Relaxed structures: F-43m BeS(110) on I4/mcm BaTe2(100)

8 cells of BeS(110) on 2 of BaTe2(100), with [1-12] along [011]; the film is strained by +1.1% and −4.8% in the plane and +1.8% along its normal. The learned potential PET-MAD placed the film on the substrate, for up to three pairs of terminations. DFT then relaxed up to 6 Å on each side of the interface, with the rest of the substrate held and the rest of the film rigid, and the same atoms of each slab alone.

The interface (28 Ba, 88 Be, 88 S and 56 Te atoms), relaxed in r2SCAN+rVV10:
260
Lattice="7.2063 8.9406 0 -7.2063 8.9406 0 0 0 57.6" pbc="T T F"
Te -2.487 4.472 7.01
Te -4.718 8.947 7.013
Te 2.488 8.947 7.013
Te -2.487 13.412 7.01
Ba 0 2.237 8.165
Ba 0.005 6.707 8.162
Ba 0 11.177 8.165
Ba 0.005 15.647 8.162
Te 2.7 4.472 8.917
Te -2.697 8.939 8.92
Te 4.51 8.939 8.92
Te 2.7 13.412 8.917
Te -0.953 4.476 10.664
Te -6.254 8.94 10.664
Te 0.953 8.94 10.664
Te -0.953 13.417 10.664
Ba -3.604 6.705 11.636
Ba 3.602 6.705 11.636
Ba -3.605 11.175 11.635
Ba 3.601 11.175 11.635
Te 0.987 4.47 12.651
Te -0.987 8.941 12.651
Te 6.219 8.941 12.651
Te 0.987 13.411 12.651
Te -2.616 4.47 14.28
Te -4.59 8.941 14.28
Te 2.616 8.941 14.28
Te -2.616 13.411 14.28
Ba 0 2.235 15.267
Ba 0 6.705 15.267
Ba 0 11.176 15.267
Ba 0 15.646 15.267
Te 2.616 4.47 16.254
Te -2.616 8.941 16.254
Te 4.59 8.941 16.254
Te 2.616 13.411 16.254
Te -0.987 4.47 17.883
Te -6.219 8.941 17.883
Te 0.987 8.941 17.883
Te -0.987 13.411 17.883
Ba -3.603 6.705 18.87
Ba 3.603 6.705 18.87
Ba -3.603 11.176 18.87
Ba 3.603 11.176 18.87
Te 0.987 4.47 19.857
Te -0.987 8.941 19.857
Te 6.219 8.941 19.857
Te 0.987 13.411 19.857
Te -2.616 4.47 21.486
Te -4.59 8.941 21.486
Te 2.616 8.941 21.486
Te -2.616 13.411 21.486
Ba 0 2.235 22.473
Ba 0 6.705 22.473
Ba 0 11.176 22.473
Ba 0 15.646 22.473
Te 2.616 4.47 23.46
Te -2.616 8.941 23.46
Te 4.59 8.941 23.46
Te 2.616 13.411 23.46
Te -0.987 4.47 25.089
Te -6.219 8.941 25.089
Te 0.987 8.941 25.089
Te -0.987 13.411 25.089
Ba 3.632 11.163 26.04
Ba -3.542 6.712 26.076
Ba 3.538 6.695 26.093
Ba -3.609 11.18 26.183
Te 6.299 8.841 27.144
Te 0.979 13.464 27.082
Te -0.9 8.941 27.246
Te 0.883 4.411 27.285
Te -2.292 13.467 28.635
Te -4.885 8.932 28.663
Te -2.593 4.445 28.819
Te 2.561 8.918 28.802
Ba 0.14 11.195 29.613
Ba -0.018 6.683 29.715
Ba -0.202 2.149 29.761
Te 2.508 4.318 29.945
Ba 0.128 15.586 29.893
Te -2.481 9.069 30.003
Te 4.552 8.613 30.707
Te 2.684 13.294 30.813
S -1.59 2.756 32.883
Be -3.134 4.216 32.926
S 1.846 7.174 32.939
S 0.942 10.518 32.911
S 0.049 13.872 32.95
S -2.386 6.169 32.986
S 6.605 8.299 33.001
Be 4.983 9.71 32.959
S 2.902 3.855 33.132
S -3.436 9.489 33.117
Be -3.791 7.54 33.438
Be -1.22 15.376 33.443
Be 1.521 5.271 33.517
Be 0.546 8.618 33.487
Be -0.353 11.962 33.486
Be -4.758 10.905 33.581
Be -0.636 2.973 34.729
Be 2.995 7.498 34.726
S 3.735 9.435 34.686
Be 2.158 10.827 34.69
S 2.844 12.79 34.685
Be 1.253 14.138 34.74
Be -1.463 6.331 34.809
S -5.261 7.159 34.812
Be -6.83 8.565 34.81
S 0.969 1.606 34.881
S 0.09 4.928 34.883
S 4.585 6.109 34.851
S -0.81 8.315 34.926
Be -2.387 9.7 34.871
S -1.703 11.665 34.928
Be -3.268 13.064 34.876
S -1.716 2.712 36.54
Be -3.298 4.091 36.523
S 1.926 7.203 36.549
Be 4.81 9.69 36.52
S 1.06 10.56 36.53
S 0.131 13.906 36.541
S 2.809 3.843 36.609
Be 1.235 5.229 36.604
S -2.596 6.054 36.571
Be -4.165 7.435 36.592
S 6.419 8.312 36.558
Be 0.362 8.597 36.617
S -3.514 9.417 36.607
Be -5.081 10.817 36.608
Be -0.526 11.935 36.622
Be -1.462 15.297 36.594
S 1.009 1.603 38.318
Be -0.57 2.988 38.318
S 0.108 4.956 38.318
S 4.612 6.074 38.318
Be -1.471 6.341 38.318
S -5.297 7.191 38.318
Be 3.033 7.458 38.318
S -0.793 8.309 38.318
Be -6.876 8.576 38.318
S 3.711 9.426 38.318
Be -2.372 9.694 38.318
Be 2.132 10.811 38.318
S -1.694 11.662 38.318
S 2.81 12.779 38.318
Be -3.272 13.046 38.318
Be 1.232 14.164 38.318
S -1.693 2.721 40.068
S 2.81 3.838 40.068
Be -3.272 4.106 40.068
Be 1.231 5.223 40.068
S -2.594 6.074 40.068
S 1.91 7.191 40.068
Be -4.173 7.458 40.068
S 6.413 8.309 40.068
Be 0.331 8.576 40.068
S -3.495 9.426 40.068
Be 4.835 9.693 40.068
S 1.009 10.544 40.068
Be -5.074 10.811 40.068
Be -0.57 11.929 40.068
S 0.108 13.897 40.068
Be -1.471 15.281 40.068
S 1.009 1.603 41.819
Be -0.57 2.988 41.818
S 0.108 4.956 41.819
S 4.612 6.074 41.819
Be -1.471 6.341 41.818
S -5.297 7.191 41.819
Be 3.033 7.458 41.818
S -0.793 8.309 41.819
Be -6.876 8.576 41.818
S 3.711 9.426 41.819
Be -2.372 9.694 41.818
Be 2.132 10.811 41.818
S -1.694 11.662 41.819
S 2.81 12.779 41.819
Be -3.272 13.046 41.818
Be 1.232 14.164 41.818
S -1.693 2.721 43.569
S 2.81 3.838 43.569
Be -3.272 4.106 43.569
Be 1.231 5.223 43.569
S -2.594 6.074 43.569
S 1.91 7.191 43.569
Be -4.173 7.458 43.569
S 6.413 8.309 43.569
Be 0.331 8.576 43.569
S -3.495 9.426 43.569
Be 4.835 9.693 43.569
S 1.009 10.544 43.569
Be -5.074 10.811 43.569
Be -0.57 11.929 43.569
S 0.108 13.897 43.569
Be -1.471 15.281 43.569
S 1.009 1.603 45.319
Be -0.57 2.988 45.319
S 0.108 4.956 45.319
S 4.612 6.074 45.319
Be -1.471 6.341 45.319
S -5.297 7.191 45.319
Be 3.033 7.458 45.319
S -0.793 8.309 45.319
Be -6.876 8.576 45.319
S 3.711 9.426 45.319
Be -2.372 9.694 45.319
Be 2.132 10.811 45.319
S -1.694 11.662 45.319
S 2.81 12.779 45.319
Be -3.272 13.046 45.319
Be 1.232 14.164 45.319
Be -3.267 4.107 47.039
Be 1.237 5.225 47.039
Be -4.168 7.46 47.039
Be 0.336 8.577 47.039
Be 4.84 9.695 47.039
Be -5.068 10.812 47.039
Be -0.564 11.93 47.039
Be -1.465 15.283 47.039
S -1.686 2.723 47.076
S 2.818 3.84 47.076
S -2.586 6.075 47.076
S 1.917 7.193 47.076
S 6.421 8.31 47.076
S -3.487 9.428 47.076
S 1.017 10.546 47.076
S 0.116 13.898 47.076
S 1.01 1.602 48.79
S 0.109 4.955 48.79
S 4.613 6.072 48.79
S -5.296 7.19 48.79
S -0.792 8.307 48.79
S 3.712 9.425 48.79
S -1.693 11.66 48.79
S 2.811 12.778 48.79
Be -0.573 2.987 48.863
Be -1.474 6.34 48.863
Be 3.03 7.457 48.863
Be -6.878 8.575 48.863
Be -2.374 9.693 48.863
Be 2.129 10.81 48.863
Be -3.275 13.045 48.863
Be 1.229 14.163 48.863
Be -2.945 4.184 50.169
Be 1.559 5.301 50.169
Be -3.846 7.536 50.169
Be 0.658 8.654 50.169
Be 5.162 9.772 50.169
Be -4.747 10.889 50.169
Be -0.243 12.007 50.169
Be -1.144 15.36 50.169
S -1.622 2.738 50.661
S 2.882 3.855 50.661
S -2.522 6.09 50.661
S 1.981 7.208 50.661
S 6.485 8.326 50.661
S -3.423 9.443 50.661
S 1.081 10.561 50.661
S 0.18 13.914 50.661

The strained slab of F-43m BeS(110) alone (88 Be and 88 S atoms), relaxed in r2SCAN+rVV10:
176
Lattice="7.2063 8.9406 0 -7.2063 8.9406 0 0 0 30.72" pbc="T T F"
S -1.625 2.734 6.508
S 2.879 3.852 6.509
S -2.525 6.087 6.508
S 1.979 7.204 6.508
S 6.482 8.322 6.508
S -3.427 9.44 6.509
S 1.078 10.557 6.509
S 0.177 13.91 6.509
Be -2.961 4.177 6.982
Be 1.543 5.295 6.982
Be -3.861 7.529 6.982
Be 0.643 8.647 6.982
Be 5.146 9.765 6.982
Be -4.763 10.883 6.982
Be -0.258 12 6.982
Be -1.159 15.353 6.982
Be -0.573 2.983 8.304
Be -1.473 6.336 8.304
Be 3.031 7.454 8.304
Be -6.878 8.571 8.304
Be -2.374 9.688 8.305
Be 2.13 10.807 8.304
Be -3.275 13.041 8.304
Be 1.229 14.159 8.304
S 1.013 1.598 8.383
S 0.112 4.951 8.383
S 4.616 6.068 8.383
S -5.292 7.186 8.383
S -0.788 8.304 8.383
S 3.715 9.421 8.382
S -1.689 11.656 8.383
S 2.815 12.774 8.383
S -1.68 2.716 10.104
S 2.824 3.834 10.104
Be -3.262 4.101 10.134
Be 1.241 5.218 10.134
S -2.581 6.068 10.104
S 1.923 7.186 10.104
Be -4.163 7.454 10.134
S 6.427 8.305 10.104
Be 0.341 8.571 10.134
S -3.482 9.422 10.104
Be 4.844 9.689 10.134
S 1.022 10.539 10.104
Be -5.064 10.807 10.134
Be -0.56 11.924 10.134
S 0.121 13.892 10.104
Be -1.461 15.277 10.134
S 1.012 1.596 11.859
Be -0.567 2.981 11.859
S 0.111 4.949 11.859
S 4.615 6.066 11.859
Be -1.468 6.334 11.859
S -5.293 7.184 11.859
Be 3.036 7.451 11.859
S -0.789 8.302 11.859
Be -6.872 8.569 11.859
S 3.714 9.419 11.859
Be -2.368 9.686 11.859
Be 2.135 10.804 11.859
S -1.69 11.654 11.859
S 2.814 12.772 11.859
Be -3.269 13.039 11.859
Be 1.235 14.157 11.859
S -1.69 2.714 13.609
S 2.814 3.831 13.609
Be -3.269 4.098 13.609
Be 1.235 5.216 13.609
S -2.591 6.066 13.609
S 1.913 7.184 13.609
Be -4.17 7.451 13.609
S 6.417 8.302 13.609
Be 0.334 8.569 13.609
S -3.492 9.419 13.609
Be 4.838 9.686 13.609
S 1.012 10.537 13.609
Be -5.071 10.804 13.609
Be -0.567 11.921 13.609
S 0.111 13.889 13.609
Be -1.468 15.274 13.609
S 1.012 1.596 15.36
Be -0.567 2.981 15.359
S 0.111 4.949 15.36
S 4.615 6.066 15.36
Be -1.468 6.334 15.359
S -5.293 7.184 15.36
Be 3.036 7.451 15.359
S -0.789 8.302 15.36
Be -6.872 8.569 15.359
S 3.714 9.419 15.36
Be -2.368 9.686 15.359
Be 2.135 10.804 15.359
S -1.69 11.654 15.36
S 2.814 12.772 15.36
Be -3.269 13.039 15.359
Be 1.235 14.157 15.359
S -1.69 2.714 17.11
S 2.814 3.831 17.11
Be -3.269 4.098 17.11
Be 1.235 5.216 17.11
S -2.591 6.066 17.11
S 1.913 7.184 17.11
Be -4.17 7.451 17.11
S 6.417 8.302 17.11
Be 0.334 8.569 17.11
S -3.492 9.419 17.11
Be 4.838 9.686 17.11
S 1.012 10.537 17.11
Be -5.071 10.804 17.11
Be -0.567 11.921 17.11
S 0.111 13.889 17.11
Be -1.468 15.274 17.11
S 1.012 1.596 18.86
Be -0.567 2.981 18.86
S 0.111 4.949 18.86
S 4.615 6.066 18.86
Be -1.468 6.334 18.86
S -5.293 7.184 18.86
Be 3.036 7.451 18.86
S -0.789 8.302 18.86
Be -6.872 8.569 18.86
S 3.714 9.419 18.86
Be -2.368 9.686 18.86
Be 2.135 10.804 18.86
S -1.69 11.654 18.86
S 2.814 12.772 18.86
Be -3.269 13.039 18.86
Be 1.235 14.157 18.86
S -1.682 2.715 20.617
S 2.821 3.833 20.617
Be -3.263 4.1 20.58
Be 1.24 5.217 20.58
S -2.583 6.068 20.617
S 1.921 7.186 20.617
Be -4.164 7.452 20.58
S 6.425 8.303 20.617
Be 0.34 8.57 20.58
S -3.484 9.421 20.617
Be 4.844 9.688 20.58
S 1.02 10.538 20.617
Be -5.065 10.805 20.58
Be -0.561 11.923 20.58
S 0.119 13.891 20.617
Be -1.462 15.276 20.58
S 1.013 1.595 22.331
S 0.112 4.947 22.331
S 4.616 6.065 22.331
S -5.293 7.183 22.331
S -0.789 8.3 22.331
S 3.715 9.418 22.331
S -1.689 11.653 22.331
S 2.814 12.771 22.331
Be -0.57 2.98 22.404
Be -1.47 6.333 22.404
Be 3.033 7.45 22.404
Be -6.875 8.568 22.404
Be -2.371 9.685 22.404
Be 2.133 10.803 22.404
Be -3.272 13.038 22.404
Be 1.232 14.156 22.404
Be -2.942 4.177 23.71
Be 1.562 5.294 23.71
Be -3.843 7.529 23.71
Be 0.661 8.647 23.71
Be 5.165 9.764 23.71
Be -4.743 10.882 23.71
Be -0.239 12 23.71
Be -1.14 15.352 23.71
S -1.618 2.731 24.202
S 2.886 3.848 24.202
S -2.519 6.083 24.202
S 1.985 7.201 24.202
S 6.489 8.319 24.202
S -3.42 9.436 24.202
S 1.084 10.554 24.202
S 0.183 13.906 24.202
